Relaxed point defects in BiInTe3 (P21/m)

Each is one defect in a periodic cell, named by the atoms that it adds and removes. Nearby atoms may have rearranged, and its site needn't be the most stable one. Unless it was free, the lattice is the bulk crystal's, which may come from another functional.

One interstitial C atom (Bi10CIn10Te30, charge +4), loosely relaxed in r2SCAN+rVV10:
51
Lattice="-8.1333 8.5592 -0.211 -0.2122 4.2796 11.2129 8.1333 12.8389 0.211" pbc="T T T"
Te -2.084 14.334 0.169
Te 1.81 16.517 0.444
Te 5.996 10.269 0.462
Te 2.024 12.18 0.502
C 5.434 14.496 0.824
In -3.393 7.859 0.895
In -3.492 12.053 1.139
In 4.71 12.596 1.533
In 4.586 16.359 1.549
In 4.648 7.985 1.566
Te -0.048 2.446 3.14
Te 0.078 6.967 3.3
Te -3.851 8.429 3.617
Te 0.247 19.347 3.685
Te -3.848 11.275 3.812
Te -3.934 15.628 3.92
Te 0.216 11.352 4.034
Te 4.369 17.706 4.035
Te 4.488 12.809 4.334
Te 0.279 15.34 4.299
Bi 1.495 4.631 4.591
Bi 1.229 21.85 4.994
Bi 1.695 8.918 5.101
Bi -1.756 6.748 5.61
Bi 5.965 15.359 5.63
Bi 1.678 17.581 5.735
Bi 1.759 13.319 5.86
Bi -1.856 19.616 5.963
Bi -1.625 11.044 6.394
Bi -2.048 15.353 6.467
Te -4.344 13.377 6.94
Te -0.311 4.504 6.973
Te -4.603 9.102 7.258
Te 3.896 9.407 7.321
Te -0.758 21.988 7.35
Te -0.15 8.626 7.466
Te 3.437 15.557 7.563
Te 3.763 19.154 7.924
Te -0.375 13.184 8.024
Te -0.377 17.77 8.065
In -4.806 14.25 9.528
In -5.119 9.844 9.888
In 1.702 18.606 9.889
In 3.463 10.041 9.966
Te -1.986 6.083 10.096
In 3.32 14.59 10.168
Te -6.27 12.21 10.878
Te 1.969 7.851 11.027
Te -2.434 9.855 10.972
Te -2.27 14.353 10.959
Te 2.033 12.219 11.074

One interstitial C atom (Bi10CIn10Te30), loosely relaxed in r2SCAN+rVV10:
51
Lattice="-8.1333 8.5592 -0.211 -0.2122 4.2796 11.2129 8.1333 12.8389 0.211" pbc="T T T"
Te -2.295 9.652 -0.017
Te -2.186 13.874 0.082
Te 6.164 13.958 0.22
Te -2.002 18.165 0.276
In -3.736 7.499 1.11
In -3.768 11.763 1.162
In -3.569 16.035 1.285
In 4.678 16.09 1.348
In 4.737 11.888 1.617
Te -0.126 3.151 3.54
Te -0.248 7.349 3.567
Te -0.293 20.364 3.594
Te 0.092 11.887 3.742
Te -0.254 16.08 3.653
Te -4.26 7.511 3.774
Te -4.101 11.745 3.85
Te -4.206 16.01 3.924
Te 4.123 16.27 3.998
Te 3.678 11.766 4.239
C 1.867 12.766 4.375
Bi -6.467 9.618 4.622
Bi 1.509 18.27 4.825
Bi 1.658 5.257 4.855
Bi 1.511 9.38 4.91
Bi 1.829 14.677 5.47
Bi -1.893 7.351 6.185
Bi -1.873 16.003 6.299
Bi -1.763 20.285 6.346
Bi -1.69 11.686 6.38
Bi 6.366 15.967 6.391
Te -4.155 9.514 6.901
Te -4.188 13.768 6.942
Te 3.943 9.593 7.215
Te 3.953 18.046 7.171
Te 4.137 13.831 7.415
Te -0.055 5.278 7.473
Te -0.028 18.154 7.549
Te 0.03 22.421 7.509
Te -0.062 9.429 7.55
Te -0.148 13.885 7.711
In -4.794 9.64 9.537
In -4.922 13.954 9.548
In 3.343 9.71 9.857
In 3.511 18.201 9.856
In 3.542 14.009 10.064
Te -6.338 11.755 10.667
Te 1.783 7.565 10.916
Te 2.004 20.324 11.004
Te -2.36 9.74 11.141
Te 1.952 11.867 11.059
Te 2.062 16.141 11.137

One interstitial C atom (Bi10CIn10Te30, charge +1, atomic moments summing to 0.5 μB), loosely relaxed in r2SCAN+rVV10:
51
Lattice="-8.1333 8.5592 -0.211 -0.2122 4.2796 11.2129 8.1333 12.8389 0.211" pbc="T T T"
Te -2.136 5.388 0.006
Te -2.217 9.644 0.008
Te -2.212 13.921 0.06
Te 6.004 13.887 0.3
Te 5.952 9.651 0.511
In -3.668 7.495 1.148
In -3.731 11.761 1.131
In -3.698 16.007 1.26
In 4.553 16.074 1.374
In 4.432 11.85 1.484
Te -0.138 3.171 3.584
Te -0.2 7.414 3.594
Te -0.253 20.361 3.627
Te 0.186 11.908 3.652
Te -0.214 16.069 3.675
Te -4.213 7.525 3.811
Te -4.128 11.768 3.816
Te -4.186 16.025 3.932
Te 4.11 16.239 4.051
Te 3.788 11.87 4.193
C 1.914 12.85 4.321
Bi -6.447 9.632 4.64
Bi 1.574 18.278 4.842
Bi 1.65 5.29 4.874
Bi 1.614 9.427 4.915
Bi 1.834 14.729 5.559
Bi -1.837 7.373 6.206
Bi -1.739 11.675 6.25
Bi -1.848 15.968 6.307
Bi 6.413 15.981 6.447
Bi -1.646 20.261 6.381
Te -4.102 9.551 6.936
Te -4.146 13.719 6.928
Te 3.991 9.575 7.189
Te 3.982 18.061 7.177
Te 4.167 13.777 7.402
Te -0.018 5.305 7.521
Te -0.036 9.493 7.52
Te 0.018 18.093 7.57
Te 0.073 22.434 7.559
Te -0.162 13.801 7.713
In -4.751 9.659 9.579
In -4.825 13.919 9.555
In 3.322 9.684 9.815
In 3.411 18.221 9.829
In 3.4 13.954 9.999
Te -6.277 11.772 10.713
Te 1.824 7.511 10.882
Te 1.849 11.802 11.015
Te 1.876 16.119 11.005
Te 1.932 20.361 10.973

One interstitial C atom (Bi10CIn10Te30, charge +3, atomic moments summing to 0.5 μB), loosely relaxed in r2SCAN+rVV10:
51
Lattice="-8.1333 8.5592 -0.211 -0.2122 4.2796 11.2129 8.1333 12.8389 0.211" pbc="T T T"
Te -1.997 13.785 0.081
Te -2.091 9.569 0.153
In -3.599 11.731 1.209
In -3.471 15.923 1.154
In 4.587 16.195 1.243
In -3.67 7.479 1.252
In 4.681 11.459 1.294
Te 6.183 13.852 1.737
C 4.744 13.864 3.31
Te -0.22 11.844 3.425
Te -0.148 7.58 3.456
Te -0.083 16.205 3.674
Te -0.075 3.328 3.759
Te -4.111 16.353 3.782
Te -4.332 7.231 3.877
Te -4.214 11.866 3.852
Te 4.146 11.975 4.008
Te 4.137 15.746 3.996
Te -0.491 20.298 4.667
Bi 1.432 9.712 4.767
Bi 1.416 13.92 4.836
Bi 1.668 5.522 4.881
Bi -6.455 9.699 4.925
Bi 1.513 18.176 5.422
Bi -1.806 7.518 6.091
Bi -1.874 11.734 6.096
Bi -2.044 15.929 6.125
Bi 6.501 16.181 6.593
Te -4.095 9.557 6.988
Te -4.154 13.812 6.978
Te 4.141 9.709 7.097
Te 4.14 13.9 7.107
Te -0.037 9.624 7.381
Te -0.059 13.801 7.414
Te 4.097 18.19 7.394
Bi -1.628 20.485 7.387
Te 0.046 5.599 7.516
Te 0.264 22.92 7.832
Te -0.071 17.773 7.992
In 2.352 18.082 9.483
In -4.825 9.694 9.609
In -4.564 18.117 9.554
In 3.448 13.803 9.743
In -4.641 13.917 9.672
Te -6.145 16.072 10.697
Te -6.229 11.841 10.779
Te 2.053 11.662 10.928
Te -2.323 9.733 11.149
Te 2.007 15.835 11.131
Te 1.897 20.373 11.074
Te -2.17 22.278 11.095

One interstitial O atom (Bi10In10OTe30, charge -2), loosely relaxed in r2SCAN+rVV10:
51
Lattice="-8.1333 8.5592 -0.211 -0.2122 4.2796 11.2129 8.1333 12.8389 0.211" pbc="T T T"
Te -2.565 9.683 0.016
Te -2.349 5.632 0.275
Te -2.449 13.73 0.269
Te 6.009 9.605 0.386
Te 6.043 13.99 0.402
In -4.347 7.897 1.324
In -4.35 11.459 1.338
In -3.689 16.024 1.265
In 4.598 11.801 1.519
In 4.547 16.184 1.498
O -5.546 9.672 1.926
Te -0.151 3.37 3.512
Te -0.113 20.197 3.506
Te -0.222 7.66 3.73
Te -0.182 15.987 3.687
Te -0.21 11.803 3.751
Te -4.236 16.227 3.926
Te -4.116 7.232 3.976
Bi -6.218 9.666 3.988
Te -4.128 12.104 3.993
Te 3.931 15.969 4.142
Te 3.953 11.835 4.15
Bi 1.613 5.457 4.927
Bi 1.645 18.146 4.943
Bi 1.599 9.707 5.043
Bi 1.602 13.911 5.023
Bi -1.661 20.375 6.161
Bi -1.875 7.532 6.345
Bi -1.858 16.094 6.299
Bi -1.855 11.786 6.385
Bi 6.449 16.008 6.375
Te -4.186 9.635 6.991
Te -4.223 13.975 7.032
Te 3.988 9.693 7.283
Te 4.046 13.884 7.256
Te 4.01 18.108 7.292
Te 0.084 22.474 7.333
Te -0.071 5.341 7.551
Te -0.051 18.218 7.57
Te -0.095 9.669 7.663
Te -0.098 13.985 7.655
In -5.179 13.996 9.574
In -4.712 9.723 9.661
In 3.277 9.66 9.899
In 3.445 13.964 9.894
In 3.457 18.267 9.933
Te -6.567 11.706 10.53
Te 1.494 7.656 10.815
Te 1.856 11.888 11.008
Te 1.948 20.389 11.024
Te 1.991 16.112 11.062

One interstitial O atom (Bi10In10OTe30), loosely relaxed in r2SCAN+rVV10:
51
Lattice="-8.1333 8.5592 -0.211 -0.2122 4.2796 11.2129 8.1333 12.8389 0.211" pbc="T T T"
Te -2.188 13.938 0.217
Te -1.959 5.335 0.254
Te -2.043 9.667 0.275
Te 5.938 9.549 0.396
Te 6.122 13.845 0.392
In -3.425 7.471 1.425
In -3.562 11.787 1.417
In -3.715 16.028 1.401
In 4.575 11.753 1.517
In 4.724 15.998 1.604
Te -0.322 20.081 3.448
Te -0.291 3.451 3.56
Bi -6.486 9.624 3.64
Te -0.164 7.509 3.761
Te -0.232 11.824 3.754
Te -0.197 16.059 3.787
Te -4.179 7.494 4.031
Te -4.217 11.812 4.059
Te 3.818 11.848 4.118
Te -4.228 16.121 4.06
Te 3.881 16.072 4.19
Bi 1.562 5.333 5.046
Bi 1.488 18.285 5.043
Bi 1.539 9.656 5.059
Bi 1.531 13.943 5.07
Bi -1.987 20.431 6.011
O -0.948 22.37 6.225
Bi 6.2 15.861 6.325
Bi -1.808 7.346 6.38
Bi -1.828 11.833 6.388
Bi -1.855 16.142 6.415
Te 1.18 22.375 6.719
Te -4.068 9.595 7.176
Te -4.148 13.937 7.159
Te 3.878 9.646 7.331
Te 3.962 18.112 7.268
Te 3.902 13.869 7.358
Te -0.076 5.185 7.629
Te -0.134 18.383 7.61
Te -0.107 9.602 7.668
Te -0.074 13.971 7.69
In -4.653 13.917 9.821
In -4.556 9.636 9.857
In 3.503 18.191 9.933
In 3.322 9.641 9.986
In 3.31 13.885 10.003
Te -6.066 11.757 10.984
Te -6.184 16.015 10.972
Te 1.943 16.114 11.098
Te 1.821 11.761 11.156
Te 2.096 20.323 11.161

One interstitial Al atom (AlBi10In10Te30, charge +3), relaxed in r2SCAN+rVV10:
51
Lattice="-8.1333 8.5592 -0.211 -0.2122 4.2796 11.2129 8.1333 12.8389 0.211" pbc="T T T"
Te -2.296 5.472 0.044
Te -2.242 9.638 0.157
Te -2.108 13.895 0.181
Te 5.999 9.62 0.262
Te 6.164 14.034 0.711
In -3.707 11.807 1.247
In -3.594 16.051 1.242
In 4.326 16.162 1.234
In -3.791 7.543 1.288
In 4.539 11.803 1.253
Al 5.83 14.164 3.387
Te -0.084 11.765 3.592
Te -0.084 7.465 3.686
Te -0.195 2.834 3.822
Te -0.067 16.102 3.779
Te -4.219 11.694 3.924
Te -4.095 16.112 3.948
Te -4.147 7.353 3.992
Te 4.306 12.027 4.019
Te 4.076 16.096 3.993
Te -0.065 20.145 3.984
Bi -6.336 9.448 4.939
Bi 1.638 13.907 4.933
Bi 1.934 5.437 5.041
Bi 1.553 9.593 4.961
Bi 1.723 18.131 5.293
Bi -1.725 11.666 6.208
Bi -1.712 7.39 6.29
Bi -1.866 15.908 6.286
Bi -1.781 20.332 6.533
Bi 6.489 16.001 6.74
Te -4.044 9.508 7.089
Te -4.066 13.769 7.066
Te 4.024 9.579 7.214
Te 4.021 13.895 7.21
Te 0.002 13.797 7.527
Te 0.117 5.363 7.605
Te 0.019 9.564 7.558
Te 4.144 18.122 7.553
Te -0.12 18.074 7.816
Te 0.014 22.452 7.812
In 2.238 18.256 9.483
In -4.935 9.786 9.636
In -4.827 14.006 9.708
In 3.473 9.687 9.879
In 3.356 13.93 9.855
Te -6.377 11.909 10.822
Te 1.863 7.62 10.978
Te 1.938 11.787 11.031
Te 1.829 16.007 11.128
Te 1.655 20.509 11.057

One interstitial Al atom (AlBi10In10Te30, charge +1), relaxed in r2SCAN+rVV10:
51
Lattice="-8.1333 8.5592 -0.211 -0.2122 4.2796 11.2129 8.1333 12.8389 0.211" pbc="T T T"
Te -2.139 5.334 0.094
Te -2.136 13.858 0.13
Te -2.129 9.552 0.196
Te 5.866 9.612 0.273
In -3.694 7.418 1.24
In -3.584 11.717 1.314
In 4.588 15.92 1.29
In -3.609 15.991 1.266
In 4.388 11.754 1.438
Te 0.281 3.376 3.364
Te -0.116 7.494 3.53
Te -0.103 11.876 3.614
Te -4.32 7.455 3.884
Te -4.045 16.148 3.936
Te 0.16 16.439 3.942
Te -0.658 21.151 3.9
Te -4.038 11.94 3.985
Te 4.177 15.92 3.981
Te 3.922 11.691 4.137
Bi 1.624 9.647 4.833
Bi -6.296 9.792 4.792
Al 6.475 15.059 4.874
Bi 1.766 5.497 4.967
Bi 1.715 13.915 4.97
Bi 1.406 18.607 5.54
Bi -1.731 7.377 6.126
Bi -1.733 11.699 6.246
Bi -1.814 15.967 6.365
Bi -1.95 20.257 6.585
Te -4.013 9.481 7.039
Te -4.07 13.785 7.082
Te 3.858 17.903 7.099
Te 3.903 9.443 7.25
Te -0.026 9.491 7.449
Te 3.905 13.712 7.352
Te 0.057 5.394 7.551
Te 0.024 13.823 7.571
Bi 6.352 15.749 7.611
Te 0.232 22.148 7.745
Te -0.272 18.085 7.977
In -4.756 9.614 9.65
In -4.708 13.896 9.717
In 3.161 18.121 9.746
In 3.381 9.581 9.914
In 3.161 13.833 9.981
Te -6.256 11.746 10.749
Te -6.186 15.999 10.87
Te 1.734 16.028 11.049
Te 1.9 20.314 11.022
Te 1.841 11.637 11.142
Te 5.67 18.031 11.267

One interstitial Al atom (AlBi10In10Te30, charge -1), loosely relaxed in r2SCAN+rVV10:
51
Lattice="-8.1333 8.5592 -0.211 -0.2122 4.2796 11.2129 8.1333 12.8389 0.211" pbc="T T T"
Te -2.227 5.431 0.06
Te -2.152 9.691 0.089
Te -2.211 14.029 0.07
Te 5.833 9.738 0.228
In -3.581 11.85 1.249
In -3.656 7.576 1.255
In 4.402 16.124 1.345
In -3.671 16.155 1.27
In 4.491 11.933 1.393
Te 0.055 3.216 3.487
Te 0.046 20.375 3.482
Te -0.075 11.774 3.62
Te -0.149 7.535 3.669
Te -0.135 16.07 3.705
Te -4.077 7.466 3.933
Te -4.094 11.853 3.906
Te -4.147 16.149 3.935
Te 3.916 16.067 4.006
Te 4.009 11.794 4.075
Bi -6.362 9.639 4.702
Bi 1.622 13.932 4.944
Bi 1.607 5.397 4.989
Bi 1.588 9.602 4.997
Bi 1.737 18.219 5.04
Al 6.23 12.657 5.227
Bi 6.329 15.37 5.958
Bi -1.823 11.701 6.223
Bi -1.709 7.368 6.33
Bi -1.767 16.014 6.283
Te -4.054 9.54 7.026
Te -4.105 13.802 7.024
Te 4.048 18.042 7.223
Te 3.988 9.54 7.286
Te 3.852 13.846 7.347
Te -0.054 13.847 7.543
Te 0.092 5.39 7.555
Te -0.027 9.627 7.582
Te 0.09 17.995 7.619
Bi -1.909 20.302 7.647
Te 0.213 22.554 7.612
In -4.851 9.794 9.599
In -4.78 14.031 9.639
In 3.108 18.319 9.739
In 3.254 9.728 9.888
In 3.091 14.051 9.937
Te -6.26 11.916 10.813
Te 1.768 20.519 10.955
Te 1.891 7.557 11.085
Te 1.782 11.828 11.125
Te 1.764 16.232 11.157
Te 5.641 18.315 11.338

One interstitial Al atom (AlBi10In10Te30, atomic moments summing to 0.5 μB), loosely relaxed in r2SCAN+rVV10:
51
Lattice="-8.1333 8.5592 -0.211 -0.2122 4.2796 11.2129 8.1333 12.8389 0.211" pbc="T T T"
Te -2.232 5.44 0.063
Te -2.157 9.699 0.098
Te -2.213 14.019 0.08
Te 5.88 9.721 0.24
In -3.668 7.58 1.243
In -3.6 11.848 1.251
In -3.672 16.154 1.262
In 4.546 11.93 1.389
In 4.402 16.129 1.352
Te -0.007 3.216 3.534
Te 0.018 20.452 3.48
Te -0.085 11.753 3.637
Te -0.134 7.522 3.654
Te -0.155 16.058 3.661
Te -4.112 7.503 3.922
Te -4.087 11.872 3.918
Te -4.156 16.135 3.93
Te 3.943 16.077 4.027
Te 4.023 11.828 4.072
Bi -6.342 9.677 4.713
Bi 1.636 5.37 4.938
Bi 1.605 13.943 4.929
Bi 1.593 9.586 4.996
Bi 1.707 18.217 4.957
Al 6.229 12.604 5.3
Bi -1.804 11.687 6.247
Bi 6.36 15.636 6.19
Bi -1.753 7.367 6.274
Bi -1.779 16.009 6.258
Te -4.066 9.53 7.033
Te -4.13 13.817 7.029
Te 4.016 18.029 7.176
Te 3.994 9.543 7.297
Te 3.884 13.847 7.323
Te -0.045 5.232 7.471
Te -0.048 13.853 7.534
Te -0.029 9.563 7.581
Te 0.1 17.995 7.578
Te 0.193 22.569 7.604
Bi -1.917 20.263 7.692
In -4.859 9.786 9.613
In -4.775 14.029 9.654
In 3.189 18.299 9.748
In 3.251 9.717 9.903
In 3.154 14.05 9.932
Te -6.276 11.911 10.81
Te 1.783 20.474 10.929
Te 1.871 7.553 11.09
Te 1.796 11.847 11.101
Te 1.818 16.223 11.149
Te 5.684 18.332 11.352

One interstitial Al atom (AlBi10In10Te30, charge +2, atomic moments summing to 0.6 μB), loosely relaxed in r2SCAN+rVV10:
51
Lattice="-8.1333 8.5592 -0.211 -0.2122 4.2796 11.2129 8.1333 12.8389 0.211" pbc="T T T"
Te -2.289 5.41 0.116
Te -2.075 13.87 0.148
Te -2.194 9.593 0.166
Te 6.008 9.624 0.256
Te 6.216 13.964 0.8
In -3.543 16.032 1.239
In -3.772 7.52 1.303
In -3.647 11.774 1.253
In 4.524 11.773 1.32
In 4.386 16.064 1.335
Al 6.073 13.913 3.539
Te -0.122 11.774 3.562
Te -0.112 7.484 3.675
Te -0.07 16.159 3.713
Te -0.175 3.101 3.862
Te -4.187 11.769 3.919
Te -4.14 16.107 3.906
Te -0.158 20.429 3.917
Te -4.173 7.451 4.001
Te 4.156 11.876 4.061
Te 4.112 15.952 4.095
Bi -6.368 9.613 4.94
Bi 1.588 9.638 4.904
Bi 1.604 13.929 4.878
Bi 1.782 5.439 5.031
Bi 1.861 18.126 5.24
Bi -1.763 11.681 6.183
Bi -1.892 15.911 6.193
Bi -1.723 7.443 6.28
Bi -1.828 20.356 6.511
Bi 6.439 16.017 6.715
Te -4.099 13.775 7.042
Te -4.055 9.551 7.122
Te 4.023 9.563 7.208
Te 3.957 13.888 7.224
Te 0.033 9.59 7.511
Te -0.037 13.817 7.485
Te 4.092 18.164 7.518
Te 0.042 5.381 7.636
Te -0.108 18.075 7.707
Te 0.003 22.466 7.793
In 2.168 18.242 9.45
In -4.913 9.724 9.69
In -4.762 13.965 9.695
In 3.486 9.657 9.873
In 3.355 13.91 9.875
Te -6.343 11.886 10.825
Te 1.913 7.571 10.988
Te 1.961 11.749 11.043
Te 1.837 15.998 11.127
Te 1.708 20.455 11.127

One interstitial Cu atom (Bi10CuIn10Te30, charge +1), loosely relaxed in r2SCAN+rVV10:
51
Lattice="-8.1333 8.5592 -0.211 -0.2122 4.2796 11.2129 8.1333 12.8389 0.211" pbc="T T T"
Te -2.113 5.431 -0.019
Te -2.147 9.658 0.124
Te -2.155 13.93 0.135
Te 6.007 9.597 0.235
Te 6.008 13.911 0.205
In -3.602 7.492 1.244
In -3.62 11.79 1.282
In -3.634 16.083 1.259
In 4.594 16.084 1.316
In 4.572 11.77 1.359
Te -0.113 3.194 3.646
Te -0.163 7.467 3.634
Te -0.225 16.081 3.642
Te -0.242 11.704 3.651
Te -0.156 20.342 3.651
Te -4.189 7.524 3.894
Te -4.189 11.811 3.938
Te -4.208 16.092 3.922
Te 4.068 11.562 4.03
Te 4.129 16.39 3.986
Cu 3.931 14.002 4.398
Bi -6.483 9.625 4.714
Bi 1.625 5.344 4.947
Bi 1.528 9.577 4.979
Bi 1.279 13.891 4.961
Bi 1.563 18.219 4.962
Bi -1.854 7.398 6.237
Bi -1.92 11.684 6.302
Bi -1.933 16.028 6.285
Bi -1.782 20.285 6.278
Bi 6.398 15.99 6.481
Te -4.165 9.519 7.004
Te -4.188 13.835 7.069
Te 3.938 9.582 7.25
Te 3.984 13.815 7.183
Te 3.962 18.076 7.19
Te -0.054 5.308 7.569
Te -0.101 9.551 7.566
Te -0.113 13.882 7.602
Te -0.073 18.128 7.57
Te -0.019 22.413 7.563
In -4.784 9.706 9.642
In -4.777 13.968 9.718
In 3.371 13.933 9.84
In 3.332 18.226 9.822
In 3.374 9.659 9.906
Te -6.245 11.812 10.833
Te 1.895 11.812 11.02
Te 1.91 16.078 11.003
Te 1.912 20.375 10.999
Te 1.887 7.542 11.074

One interstitial Cu atom (Bi10CuIn10Te30, charge +3), relaxed in r2SCAN+rVV10:
51
Lattice="-8.1333 8.5592 -0.211 -0.2122 4.2796 11.2129 8.1333 12.8389 0.211" pbc="T T T"
Te -2.038 5.372 0.016
Te -2.237 9.611 0.108
Te -2.253 13.874 0.066
Te 6.08 13.906 0.285
Te 5.958 9.58 0.414
In -3.628 7.41 1.204
In -3.761 11.753 1.184
In -3.758 15.988 1.196
In 4.56 11.802 1.446
In 4.655 16.09 1.406
Te -0.129 7.49 3.585
Te -0.103 11.895 3.623
Te -0.141 2.802 3.683
Te -0.233 16.11 3.709
Te -0.254 20.263 3.797
Te -4.137 6.952 3.87
Te -4.216 11.618 3.873
Cu 5.931 14.111 3.898
Te -4.186 16.069 3.905
Te 4.113 12.352 4.113
Te 4.249 16.226 4.147
Bi -6.42 9.411 4.844
Bi 1.834 5.396 4.937
Bi 1.519 9.625 4.895
Bi 1.47 14.017 5.057
Bi 1.412 18.15 5.209
Bi -1.771 7.418 6.161
Bi -1.815 11.754 6.209
Bi -1.942 16.078 6.328
Bi -1.842 20.389 6.445
Bi 6.576 16.039 6.625
Te -4.067 9.515 7.003
Te -4.167 13.829 6.999
Te 3.881 9.742 7.141
Te 4.004 14.11 7.281
Te 3.974 18.108 7.272
Te 0.088 5.442 7.535
Te -0.041 9.589 7.459
Te -0.159 13.908 7.622
Te 0.091 22.431 7.685
Te -0.199 18.181 7.754
In -4.701 9.602 9.661
In -4.849 13.891 9.666
In 3.295 9.65 9.806
In 3.369 13.972 9.936
In 3.39 18.211 9.932
Te -6.247 11.708 10.786
Te 1.799 7.508 10.927
Te 1.822 11.811 10.937
Te 1.91 16.098 11.118
Te 1.969 20.357 11.116

One interstitial Cu atom (Bi10CuIn10Te30, charge -1), loosely relaxed in r2SCAN+rVV10:
51
Lattice="-8.1333 8.5592 -0.211 -0.2122 4.2796 11.2129 8.1333 12.8389 0.211" pbc="T T T"
Te -2.162 5.384 0.062
Te -2.123 9.689 0.098
Te -2.238 14.037 0.105
Te 5.647 9.665 0.165
In -3.594 11.836 1.244
In -3.572 7.545 1.268
In 4.359 11.864 1.336
In 4.451 16.029 1.268
In 4.375 7.569 1.511
Te 0.048 3.145 3.698
Te -0.063 7.468 3.712
Te -0.032 11.754 3.699
Te -0.104 15.936 3.78
Te -0.029 20.301 3.767
Te -4.052 7.396 3.924
Te -4.054 11.76 3.917
Te 4.098 11.685 4.044
Te 4.084 16.005 3.958
Te -4.076 16.123 3.996
Bi -6.291 9.565 4.789
Cu 5.243 13.881 4.785
Bi 1.729 5.354 5.04
Bi 1.699 9.567 5.045
Bi 1.745 13.841 5.044
Bi 1.648 18.123 5.096
Bi -1.674 7.358 6.323
Bi -1.744 11.681 6.258
Bi -1.723 20.664 6.258
Bi 6.478 15.684 6.385
Bi -1.7 16.025 6.376
Te -4.009 9.513 7.059
Te -4.032 13.786 7.064
Te 4.081 18.063 7.179
Te 4.046 9.662 7.283
Te 3.954 13.935 7.46
Te 0.161 5.394 7.615
Te 0.01 9.587 7.609
Te 0.023 13.807 7.611
Te 0.087 18.081 7.637
Te 0.203 22.458 7.686
In -4.782 9.755 9.644
In -4.763 13.997 9.662
In 3.014 18.214 9.668
In 3.257 9.752 9.869
In 2.751 13.97 9.918
Te -6.213 11.873 10.856
Te 1.796 20.476 10.926
Te 1.906 7.543 11.055
Te 1.662 11.692 11.228
Te 1.597 16.261 11.181
Te 5.588 18.182 11.257

One interstitial Cu atom (Bi10CuIn10Te30, atomic moments summing to 0.6 μB), loosely relaxed in r2SCAN+rVV10:
51
Lattice="-8.1333 8.5592 -0.211 -0.2122 4.2796 11.2129 8.1333 12.8389 0.211" pbc="T T T"
Te -2.132 5.416 0.068
Te -2.111 9.7 0.127
Te -2.195 14.016 0.13
Te 5.759 9.679 0.198
In -3.584 7.552 1.26
In -3.598 11.838 1.273
In 4.518 16.073 1.328
In 4.423 11.867 1.36
In 4.419 7.572 1.494
Te -0.013 3.152 3.694
Te -0.099 7.45 3.691
Te -0.083 11.743 3.718
Te -0.12 15.972 3.713
Te -0.093 20.323 3.734
Te -4.11 7.428 3.916
Te -4.077 11.763 3.947
Te -4.116 16.102 3.971
Te 4.098 16.082 4.015
Te 4.064 11.696 4.058
Bi -6.355 9.582 4.773
Cu 5.146 13.896 4.782
Bi 1.719 5.335 4.992
Bi 1.633 9.545 5.042
Bi 1.684 13.859 5.014
Bi 1.608 18.159 5.014
Bi -1.745 7.34 6.29
Bi -1.761 11.674 6.302
Bi -1.756 16.007 6.314
Bi -1.731 20.463 6.326
Bi 6.465 15.8 6.46
Te -4.051 9.502 7.045
Te -4.063 13.801 7.064
Te 4.026 18.022 7.188
Te 4.024 9.609 7.277
Te 3.992 13.857 7.379
Te 0.079 5.309 7.582
Te -0.021 9.525 7.617
Te 0.021 13.846 7.589
Te 0.025 18.129 7.592
Te 0.122 22.42 7.673
In -4.759 9.753 9.651
In -4.73 14.003 9.685
In 3.206 18.259 9.764
In 3.321 9.74 9.895
In 2.953 13.99 9.919
Te -6.21 11.871 10.835
Te 1.863 20.46 10.97
Te 1.917 7.552 11.057
Te 1.7 16.25 11.119
Te 1.736 11.745 11.166
Te 5.698 18.212 11.356

One interstitial Cu atom (Bi10CuIn10Te30, charge +2, atomic moments summing to 0.7 μB), relaxed in r2SCAN+rVV10:
51
Lattice="-8.1333 8.5592 -0.211 -0.2122 4.2796 11.2129 8.1333 12.8389 0.211" pbc="T T T"
Te -2.222 9.641 0.044
Te -2.088 5.386 0.102
Te -2.237 13.88 0.09
Te 6.069 13.929 0.286
Te 5.975 9.572 0.394
In -3.63 7.497 1.228
In -3.745 11.745 1.188
In -3.719 15.998 1.241
In 4.581 11.793 1.436
In 4.59 16.078 1.433
Te -0.139 7.49 3.615
Te -0.1 11.843 3.605
Te -0.228 2.833 3.661
Te -0.192 16.075 3.691
Te -0.188 20.27 3.791
Te -4.183 7.31 3.894
Te -4.224 11.676 3.871
Cu 5.856 14.08 3.916
Te -4.19 16.054 3.931
Te 4.145 12.157 4.12
Te 4.097 16.085 4.139
Bi -6.421 9.488 4.832
Bi 1.765 5.384 4.939
Bi 1.534 9.615 4.924
Bi 1.562 13.972 4.994
Bi 1.525 18.146 5.102
Bi -1.821 7.445 6.192
Bi -1.797 11.764 6.208
Bi -1.874 16.06 6.312
Bi -1.782 20.338 6.437
Bi 6.458 16.01 6.601
Te -4.077 9.591 7.048
Te -4.169 13.849 6.984
Te 3.923 9.675 7.191
Te 3.993 13.962 7.289
Te 4.007 18.144 7.251
Te 0.035 5.401 7.518
Te -0.041 9.613 7.486
Te -0.105 13.9 7.584
Te -0.086 18.14 7.689
Te 0.027 22.444 7.696
In -4.857 13.908 9.634
In -4.72 9.643 9.692
In 3.3 9.656 9.839
In 3.369 13.938 9.94
In 3.415 18.222 9.901
Te -6.257 11.753 10.811
Te 1.801 7.507 10.946
Te 1.834 11.801 11.003
Te 1.936 16.101 11.088
Te 1.949 20.353 11.064
